Relaxed point defects in Zn3CdSe4 (P-43m)

Each is one defect in a periodic cell, named by the atoms that it adds and removes. Nearby atoms may have rearranged, and its site needn't be the most stable one. Unless it was free, the lattice is the bulk crystal's, which may come from another functional.

Zn in place of one Se atom (Cd6Se23Zn19, charge -3, atomic moments summing to 0.5 μB), loosely relaxed in r2SCAN:
48
Lattice="-5.7826 -5.7826 5.7826 -5.7826 5.7826 5.7826 -5.7826 0 -11.5653" pbc="T T T"
Se -7.389 1.505 -7.363
Cd -5.656 0.159 -5.948
Zn -8.748 2.852 -5.886
Zn -8.684 -2.876 -5.683
Cd -11.232 -5.375 -5.039
Se -7.115 -1.284 -4.323
Se -10.069 1.495 -4.284
Zn -9.449 -3.978 -3.8
Zn -11.661 -3.176 -3.337
Zn -5.835 -2.789 -2.872
Zn -8.659 -0.019 -2.898
Zn -11.657 2.805 -2.909
Zn -5.713 2.785 -2.933
Zn -2.776 0.035 -2.849
Se -7.402 -4.206 -1.648
Se -10.087 -1.478 -1.559
Se -4.233 -1.483 -1.51
Se -13.13 1.49 -1.524
Se -7.273 1.505 -1.491
Se -10.101 4.085 -1.462
Zn -8.627 -2.78 -0.082
Cd -11.584 0.005 -0.023
Cd -5.756 -0.001 0.02
Zn -8.69 2.828 0.053
Se -12.967 -1.726 1.407
Se -9.897 -4.26 1.479
Se -7.284 -1.483 1.549
Se -4.265 1.542 1.505
Se -7.275 4.259 1.489
Se -10.098 1.509 1.576
Zn -14.914 -0.517 2.33
Zn -2.904 -0.065 2.85
Zn -8.697 0.002 2.916
Zn -5.739 2.94 2.925
Zn -5.821 -2.932 2.955
Se -4.28 -1.508 4.247
Se -10.095 -1.522 4.259
Se -7.3 1.517 4.267
Se -7.187 -4.35 4.411
Se -4.418 4.363 4.386
Zn -8.653 -2.889 5.731
Cd -11.682 0.097 5.67
Cd -5.796 -0.04 5.791
Zn -8.689 2.881 5.805
Se -7.3 4.249 7.249
Se -7.425 -1.436 7.278
Se -10.127 1.507 7.279
Zn -8.794 -0.018 8.74

One interstitial Zn atom (Cd12Se48Zn37, charge +2), relaxed in r2SCAN:
97
Lattice="5.7826 11.5653 5.7826 5.7826 5.7826 -11.5653 -5.7826 11.5653 -5.7826" pbc="T T T"
Se 1.478 18.832 -15.867
Se 1.483 15.814 -13.049
Zn 2.893 14.433 -11.566
Cd -0.01 17.367 -11.562
Zn 2.906 20.24 -11.397
Se 4.24 10.088 -10.079
Se 1.51 13.078 -10.061
Se -1.509 15.842 -10.063
Se 4.248 15.821 -10.042
Se 1.496 18.842 -10.015
Se 4.299 21.645 -10.017
Zn -0.006 8.69 -8.669
Zn 5.621 8.688 -8.68
Zn 2.853 11.571 -8.668
Zn 0.005 14.464 -8.71
Zn 5.788 14.476 -8.659
Zn 8.666 23.122 -8.68
Zn 5.777 26.002 -8.675
Zn 2.91 17.348 -8.649
Zn 5.79 20.239 -8.641
Zn 2.892 23.136 -8.632
Se 4.235 7.289 -7.279
Se 1.503 10.06 -7.291
Se 7.279 10.079 -7.269
Se -1.496 13.069 -7.331
Se 4.265 13.082 -7.322
Se 1.525 15.807 -7.304
Se 7.298 15.846 -7.291
Se 4.272 18.86 -7.288
Se 1.515 21.615 -7.28
Se 7.294 21.626 -7.29
Se 4.272 24.651 -7.288
Zn -2.903 14.46 -5.943
Cd 0.121 17.461 -5.892
Zn 2.895 2.905 -5.789
Zn 2.855 8.682 -5.777
Cd 0.005 11.585 -5.79
Zn 2.925 14.47 -5.78
Zn 8.663 14.473 -5.777
Cd 5.79 17.357 -5.775
Zn 2.902 20.241 -5.779
Zn 8.649 20.238 -5.784
Cd 5.776 23.131 -5.785
Cd 5.676 11.677 -5.664
Se 1.506 7.295 -4.272
Se -1.483 10.032 -4.3
Se 4.262 10.026 -4.259
Se 1.553 13.06 -4.287
Se 7.323 13.083 -4.253
Se 4.286 15.833 -4.267
Se -1.484 15.863 -4.29
Se 7.289 18.876 -4.266
Se 4.272 21.619 -4.274
Se 10.036 15.834 -4.242
Se 1.53 18.866 -4.242
Zn 2.897 5.786 -2.928
Zn 0 8.65 -2.89
Zn 5.784 8.686 -2.859
Zn -2.89 11.394 -2.89
Zn 2.92 11.568 -2.872
Zn -2.889 14.436 -2.894
Zn 0.171 14.464 -2.88
Zn 5.787 14.459 -2.879
Zn 2.934 17.354 -2.889
Zn 8.633 17.358 -2.891
Zn 0.006 20.257 -2.901
Zn 2.891 23.139 -2.932
Se 1.488 4.303 -1.541
Se -1.525 7.298 -1.525
Se 4.244 7.299 -1.518
Se 1.526 10.039 -1.536
Se -1.476 13.048 -1.48
Se 4.279 13.079 -1.509
Se 7.292 15.837 -1.51
Se 1.55 15.864 -1.482
Se -1.485 18.895 -1.485
Se 4.278 18.869 -1.51
Se 1.541 21.617 -1.527
Cd -0.013 5.808 -0.014
Zn 2.907 8.694 0.006
Cd 5.793 11.573 0.007
Zn 2.926 14.457 0.01
Cd 5.781 17.349 -0.006
Cd 0.014 17.364 0.014
Zn 2.89 20.218 -0.005
Cd 0.128 11.445 0.126
Se 1.495 7.325 1.494
Se 4.275 10.063 1.515
Se 1.525 13.104 1.526
Se 7.299 13.092 1.508
Se 4.275 15.846 1.513
Se 1.517 18.869 1.518
Zn 2.902 5.944 2.896
Zn 2.891 11.564 2.89
Zn 5.781 14.456 2.867
Se 4.257 13.105 4.257
Cd 5.654 11.44 5.655

Se in place of one Cd atom (Cd11Se49Zn36, charge +2), relaxed in r2SCAN:
96
Lattice="5.7826 11.5653 5.7826 5.7826 5.7826 -11.5653 -5.7826 11.5653 -5.7826" pbc="T T T"
Se 0.001 17.344 -17.343
Se 1.488 18.843 -15.858
Zn 0.076 14.418 -14.408
Se 1.507 15.844 -13.052
Cd -0.004 11.572 -11.562
Zn -2.864 14.495 -11.576
Zn 2.878 20.226 -11.557
Zn 2.853 8.728 -11.49
Zn 2.898 14.456 -11.545
Cd -0.002 17.361 -11.534
Se 4.278 10.088 -10.06
Se 1.51 13.08 -10.051
Se 4.274 15.848 -10.057
Se 4.274 21.608 -10.062
Se -1.511 15.846 -10.043
Se 1.512 18.864 -10.042
Zn 2.89 11.588 -8.662
Zn -2.854 11.659 -8.716
Zn 0.025 14.486 -8.679
Zn 5.762 14.459 -8.679
Zn 2.893 17.348 -8.679
Zn 5.769 20.232 -8.666
Zn 2.898 23.115 -8.688
Zn 2.846 5.879 -8.634
Zn -0.011 8.712 -8.647
Zn 5.704 8.718 -8.638
Se 4.267 7.305 -7.27
Se 7.294 10.031 -7.318
Se 1.522 10.063 -7.294
Se -1.487 13.087 -7.298
Se 4.272 13.086 -7.289
Se 1.514 15.854 -7.284
Se 7.269 15.85 -7.287
Se 4.256 18.871 -7.291
Se 1.515 21.626 -7.301
Se 7.308 21.604 -7.291
Se 4.272 24.657 -7.318
Zn 8.633 14.425 -5.857
Zn -2.856 14.498 -5.861
Cd 0.003 5.789 -5.785
Zn 2.886 8.704 -5.757
Cd 0.031 11.578 -5.785
Cd 5.793 11.574 -5.79
Zn 2.887 14.462 -5.785
Cd -0.008 17.356 -5.772
Cd 5.75 17.364 -5.777
Zn 2.875 20.243 -5.788
Zn -2.844 8.637 -5.712
Se 1.514 7.298 -4.273
Se -1.487 10.061 -4.277
Se 4.282 10.072 -4.269
Se 1.523 13.081 -4.271
Se 7.324 13.098 -4.278
Se -1.536 15.812 -4.272
Se 4.265 15.843 -4.268
Se 10.063 15.857 -4.272
Se 7.262 18.883 -4.267
Se 4.238 21.633 -4.254
Se 1.507 18.879 -4.243
Zn 0.077 2.943 -2.928
Zn -2.867 5.779 -2.869
Zn 2.903 5.806 -2.892
Zn 0.02 8.673 -2.885
Zn 5.779 8.68 -2.894
Zn -2.85 11.491 -2.852
Zn 2.887 11.566 -2.89
Zn 0.007 14.443 -2.905
Zn 5.777 14.461 -2.908
Zn 2.878 17.333 -2.884
Zn -0.072 20.206 -2.934
Se 1.506 4.305 -1.504
Se -1.516 7.318 -1.516
Se 4.276 7.303 -1.51
Se 1.508 10.066 -1.509
Se -1.535 13.081 -1.535
Se 4.275 13.088 -1.527
Se 1.504 15.824 -1.509
Se 7.31 15.849 -1.543
Se -1.515 18.84 -1.516
Se 4.249 18.873 -1.512
Se 1.512 21.634 -1.507
Cd 0.002 5.839 0.002
Zn 2.885 8.677 -0.02
Cd 0.001 11.583 0.001
Cd 5.788 11.581 -0.033
Zn 2.899 14.448 -0.013
Cd 0.002 17.335 0.002
Se 1.518 7.319 1.518
Se 4.278 10.068 1.487
Se 1.534 13.083 1.534
Se 7.3 13.1 1.479
Se 4.276 15.818 1.526
Se 1.519 18.839 1.517
Zn 2.872 5.777 2.872
Zn 2.854 11.496 2.855
Se 4.29 13.078 4.291

Se in place of one Zn atom (Cd12Se49Zn35, charge +2), relaxed in r2SCAN:
96
Lattice="5.7826 11.5653 5.7826 5.7826 5.7826 -11.5653 -5.7826 11.5653 -5.7826" pbc="T T T"
Se 4.256 13.08 -13.084
Se 1.51 15.816 -13.078
Se 4.274 24.647 -13.065
Zn 2.899 14.453 -11.55
Cd 0.052 17.294 -11.505
Zn 2.962 20.157 -11.481
Se 4.201 10.115 -10.11
Se 1.508 13.07 -10.056
Se 4.276 15.837 -10.062
Se 4.287 21.624 -10.054
Se 7.299 13.102 -10.044
Se -1.527 15.826 -10.049
Se 1.509 18.855 -10.025
Se 5.785 8.662 -8.669
Zn 0 14.46 -8.672
Zn 5.782 14.486 -8.669
Zn 2.906 17.325 -8.664
Zn 5.782 20.214 -8.667
Zn 2.896 23.114 -8.667
Zn 5.78 25.985 -8.667
Zn 2.827 11.634 -8.583
Zn 0.002 20.243 -8.64
Se 1.495 10.052 -7.294
Se -1.519 13.069 -7.308
Se 4.269 13.104 -7.29
Se 1.507 15.829 -7.297
Se 7.296 15.846 -7.293
Se 4.259 18.861 -7.297
Se 1.512 21.621 -7.289
Se 7.287 21.627 -7.297
Se 4.259 24.639 -7.294
Se 4.176 7.224 -7.231
Se 7.366 10.111 -7.234
Zn -2.814 14.542 -5.86
Zn 8.597 20.155 -5.856
Cd -0.005 11.587 -5.772
Zn 2.875 14.473 -5.764
Zn 8.651 14.453 -5.792
Cd 5.758 17.344 -5.793
Cd 0.022 17.366 -5.793
Zn 2.882 20.237 -5.782
Cd 5.762 23.129 -5.782
Zn 2.826 8.76 -5.71
Cd 5.723 11.633 -5.72
Se 1.506 7.287 -4.277
Se -1.505 10.039 -4.282
Se -4.174 13.014 -4.342
Se 1.518 13.074 -4.265
Se 7.308 13.078 -4.257
Se -1.493 15.836 -4.272
Se 4.269 15.836 -4.269
Se 10.062 15.81 -4.275
Se 1.519 18.858 -4.266
Se 7.278 18.859 -4.267
Se 4.262 21.619 -4.272
Se 4.276 10.053 -4.25
Zn 8.596 17.257 -2.977
Zn -2.816 17.419 -2.965
Zn 2.899 5.795 -2.891
Zn 0.007 8.675 -2.886
Zn 2.881 11.567 -2.872
Zn 0.028 14.46 -2.886
Zn 5.764 14.452 -2.892
Zn 2.881 17.336 -2.89
Zn 0.004 20.234 -2.908
Zn 5.748 20.238 -2.891
Zn 2.875 23.119 -2.899
Zn -2.809 11.49 -2.816
Se 1.507 4.271 -1.534
Se 4.266 7.293 -1.511
Se 1.51 10.045 -1.511
Se -1.499 13.081 -1.511
Se 4.272 13.071 -1.515
Se 1.516 15.831 -1.505
Se 7.28 15.83 -1.503
Se 4.26 18.854 -1.519
Se 1.517 21.605 -1.511
Cd 0.063 5.852 -0.054
Zn 2.906 8.689 -0.007
Cd 0.024 11.566 0.011
Cd 5.78 11.567 0.001
Zn 2.899 14.447 -0.01
Zn 8.661 14.447 -0.001
Cd 0.021 17.353 -0.002
Cd 5.761 17.353 -0.005
Zn 2.891 20.218 -0.004
Se 4.277 10.05 1.513
Se 1.52 13.085 1.515
Se 7.295 13.074 1.512
Se 4.269 15.831 1.506
Se 1.519 18.859 1.518
Zn 2.885 11.555 2.87
Zn 5.782 14.454 2.861
Zn 2.897 17.337 2.876
Se 4.27 13.08 4.248
Cd 5.728 11.516 5.723

One Zn vacancy (Cd12Se48Zn35, charge -2), relaxed in r2SCAN:
95
Lattice="5.7826 11.5653 5.7826 5.7826 5.7826 -11.5653 -5.7826 11.5653 -5.7826" pbc="T T T"
Cd 0.071 17.428 -17.262
Se 1.491 18.937 -15.748
Zn -0.002 14.492 -14.457
Zn 2.885 11.562 -14.449
Zn 2.852 23.072 -14.369
Se 4.268 13.06 -13.062
Se 1.511 15.863 -13.085
Cd -0.075 17.426 -11.651
Cd 0.01 11.569 -11.575
Zn 2.87 14.469 -11.585
Zn 2.848 20.32 -11.63
Cd 5.775 23.142 -11.562
Zn 2.937 8.752 -11.5
Cd 5.704 11.49 -11.484
Se 1.512 13.082 -10.059
Se -1.501 15.842 -10.071
Se 4.279 15.823 -10.06
Se 1.513 18.859 -10.088
Se 4.277 21.612 -10.052
Se 4.317 9.958 -9.962
Se 7.294 24.647 -10.048
Zn 2.918 11.486 -8.759
Zn 5.785 14.421 -8.673
Zn -0.004 14.455 -8.692
Zn 2.876 17.345 -8.711
Zn 5.779 20.235 -8.675
Zn 2.892 23.13 -8.692
Zn 2.923 5.816 -8.591
Zn 8.705 17.345 -8.64
Se 4.291 7.367 -7.386
Se 7.253 9.962 -7.388
Se 1.493 10.045 -7.295
Se 4.268 13.04 -7.312
Se -1.511 13.077 -7.314
Se 1.519 15.83 -7.302
Se 7.299 15.819 -7.295
Se 4.263 18.843 -7.309
Se 10.057 18.859 -7.262
Se 1.508 21.613 -7.306
Se 7.291 21.604 -7.303
Se 4.265 24.644 -7.306
Cd 5.85 11.486 -5.871
Zn 2.891 2.889 -5.78
Cd 0.005 5.773 -5.78
Zn 2.914 8.578 -5.849
Cd -0.012 11.556 -5.79
Zn 2.911 14.426 -5.811
Zn 8.693 14.465 -5.758
Cd -0.002 17.337 -5.782
Cd 5.795 17.347 -5.784
Zn 2.897 20.235 -5.799
Zn -2.919 14.378 -5.718
Se 1.513 7.273 -4.255
Se -1.502 10.024 -4.265
Se 4.273 10.036 -4.314
Se 1.522 13.065 -4.278
Se 7.284 13.059 -4.292
Se -1.498 15.837 -4.266
Se 4.267 15.823 -4.284
Se 10.054 15.86 -4.268
Se 7.295 18.842 -4.278
Se 1.524 18.857 -4.271
Se 4.269 21.612 -4.283
Zn -2.918 11.612 -2.97
Zn 2.882 5.747 -2.878
Zn 0 8.642 -2.883
Zn 5.781 8.667 -2.932
Zn 2.909 11.526 -2.923
Zn -0.011 14.439 -2.901
Zn 5.784 14.438 -2.911
Zn 2.888 17.325 -2.886
Zn 0.014 20.246 -2.882
Zn 5.805 20.229 -2.908
Zn 2.888 23.113 -2.881
Zn 0.006 2.897 -2.843
Se 1.515 4.266 -1.471
Se 4.277 7.288 -1.522
Se 1.521 10.037 -1.511
Se -1.502 13.073 -1.51
Se 4.265 13.06 -1.526
Se 1.508 15.824 -1.504
Se 7.276 15.805 -1.516
Se 4.271 18.848 -1.525
Se -1.507 18.877 -1.515
Se 1.502 21.624 -1.493
Zn 2.881 8.637 0.01
Cd 0.003 11.567 -0.008
Cd 5.787 11.566 0
Zn 2.897 14.442 0
Zn 2.898 20.234 -0.007
Se 1.516 7.262 1.518
Se 4.272 10.043 1.51
Se 1.527 13.062 1.524
Se 7.291 13.075 1.524
Se 4.271 15.821 1.52

One Cd vacancy (Cd11Se48Zn36, charge -2), relaxed in r2SCAN:
95
Lattice="5.7826 11.5653 5.7826 5.7826 5.7826 -11.5653 -5.7826 11.5653 -5.7826" pbc="T T T"
Zn 2.788 17.412 -14.552
Zn 2.909 23.129 -14.436
Se 1.503 15.825 -13.105
Se 4.246 18.846 -13.098
Zn 2.865 14.466 -11.586
Cd -0.011 17.339 -11.604
Zn 2.883 20.229 -11.573
Se 4.272 10.033 -10.054
Se -1.514 15.834 -10.062
Se 4.274 15.822 -10.059
Se 1.503 18.845 -10.052
Se 4.28 21.6 -10.061
Se 1.506 13.076 -10.05
Zn 5.851 8.572 -8.776
Zn 5.692 26.096 -8.763
Zn 2.897 11.544 -8.693
Zn -0.026 14.439 -8.66
Zn 5.808 14.472 -8.652
Zn 2.898 17.334 -8.679
Zn 5.794 20.228 -8.662
Zn 2.903 23.121 -8.679
Se 4.263 7.29 -7.322
Se 7.29 10.022 -7.321
Se 1.502 10.052 -7.295
Se -1.541 13.072 -7.302
Se 4.268 13.074 -7.302
Se 1.503 15.835 -7.291
Se 7.323 15.829 -7.288
Se 4.265 18.848 -7.285
Se 1.507 21.617 -7.29
Se 7.316 21.593 -7.287
Se 4.266 24.645 -7.303
Zn 8.773 20.143 -5.851
Zn 2.904 8.657 -5.808
Cd -0.043 11.555 -5.792
Cd 5.812 11.563 -5.798
Zn 2.892 14.453 -5.786
Cd -0.017 17.343 -5.752
Cd 5.825 17.35 -5.777
Zn 2.885 20.233 -5.764
Cd 5.776 23.114 -5.794
Zn -2.995 14.354 -5.713
Zn 8.769 14.537 -5.7
Se -4.435 12.911 -4.434
Se 10.214 15.98 -4.429
Se 1.513 7.294 -4.275
Se -1.544 10.045 -4.277
Se 4.273 10.053 -4.279
Se 1.51 13.062 -4.278
Se 7.315 13.077 -4.275
Se -1.54 15.804 -4.273
Se 4.274 15.835 -4.275
Se 1.507 18.858 -4.251
Se 7.323 18.854 -4.263
Se 4.256 21.619 -4.259
Zn 8.769 17.255 -2.985
Zn 2.871 5.762 -2.885
Zn -0.024 8.686 -2.917
Zn 5.776 8.67 -2.887
Zn 2.885 11.552 -2.884
Zn -0.012 14.446 -2.897
Zn 5.801 14.452 -2.896
Zn 2.886 17.339 -2.879
Zn 5.789 20.218 -2.916
Zn 0.081 20.319 -2.797
Zn 2.796 23.037 -2.797
Se 1.51 4.251 -1.51
Se -1.519 7.292 -1.519
Se 4.26 7.29 -1.512
Se 1.505 10.04 -1.508
Se 4.279 13.066 -1.517
Se 1.503 15.817 -1.502
Se 7.307 15.838 -1.527
Se -1.516 18.877 -1.516
Se 4.26 18.864 -1.515
Se 1.352 21.763 -1.353
Zn 2.8 20.315 -0.088
Cd -0.003 5.767 -0.002
Zn 2.911 8.69 0.026
Cd 0 11.591 0.002
Cd 5.787 11.568 0.041
Zn 2.902 14.447 0.014
Zn 8.648 14.435 0.007
Cd 5.771 17.333 -0.007
Cd 0 17.378 0
Se 1.516 7.291 1.516
Se 4.278 10.047 1.541
Se 1.535 13.066 1.536
Se 7.301 13.071 1.54
Se 4.278 15.812 1.534
Se 1.512 18.878 1.512
Zn 2.869 17.345 2.869
Zn 2.993 11.634 2.993
Zn 5.714 14.361 2.991
Se 4.433 12.919 4.433
